Relaxed surfaces of Sc5ZrN4 (C2/m)

Miller indices refer to the conventional cell with roughly a = 14.0 Å, b = 3.2 Å, c = 6.5 Å, beta = 103.5°. A slab's termination, or an adsorbate's site, needn't be the most stable one. Unless it was free, the lattice is the bulk crystal's, which may come from another functional.

A (100) slab (8 N, 10 Sc and 2 Zr atoms), relaxed in RPBE:
20
Lattice="3.2452 0 0 0 6.5458 0 0 0 26.4699" pbc="T T F"
N 0 6.53 7.503
Sc 1.623 1.479 7.607
Sc 1.623 5.033 7.6
N 1.623 1.63 9.793
Sc 0 3.269 9.778
N 1.623 4.874 9.786
Zr 0 6.526 9.825
Sc 1.623 1.517 12.03
N 0 0.004 12.121
Sc 1.623 5.003 12.096
N 1.623 4.867 14.348
Sc 0 3.354 14.44
Sc 0 6.414 14.374
Zr 1.623 4.891 16.645
Sc 1.623 1.601 16.692
N 0 3.241 16.677
N 0 6.542 16.684
Sc 0 3.392 18.862
Sc 0 6.383 18.87
N 1.623 4.887 18.967

A (100) slab with O added as an adsorbate (16 N, 1 O, 20 Sc and 4 Zr atoms), relaxed in RPBE with the first 26 atoms held:
41
Lattice="6.4903 0 0 0 6.5458 0 0 0 26.4699" pbc="T T F"
Sc 1.623 5.033 6.35
Sc 4.868 5.033 6.35
N 0 6.53 6.253
N 3.245 6.53 6.253
Sc 1.623 1.479 6.357
Sc 4.868 1.479 6.357
N 1.623 1.63 8.543
N 4.868 1.63 8.543
Sc 0 3.269 8.528
Sc 3.245 3.269 8.528
N 1.623 4.874 8.536
N 4.868 4.874 8.536
Zr 0 6.526 8.575
Zr 3.245 6.526 8.575
Sc 1.623 1.517 10.78
Sc 4.868 1.517 10.78
Sc 1.623 5.003 10.846
Sc 4.868 5.003 10.846
N 0 0.004 10.871
N 3.245 0.004 10.871
N 1.623 4.867 13.098
N 4.868 4.867 13.098
Sc 0 6.414 13.124
Sc 3.245 6.414 13.124
Sc 0 3.354 13.19
Sc 3.245 3.354 13.19
N 3.246 0.003 15.44
N 6.489 0.003 15.44
Sc 4.867 1.603 15.416
N 3.246 3.233 15.434
N 6.49 3.233 15.434
Zr 1.622 4.891 15.38
Zr 4.868 4.892 15.403
Sc 1.622 1.602 15.479
Sc 0.034 3.364 17.599
Sc 3.212 3.365 17.599
Sc 0.032 6.411 17.605
Sc 3.213 6.411 17.605
O 1.622 1.613 17.676
N 1.622 4.888 17.715
N 4.868 4.887 17.719
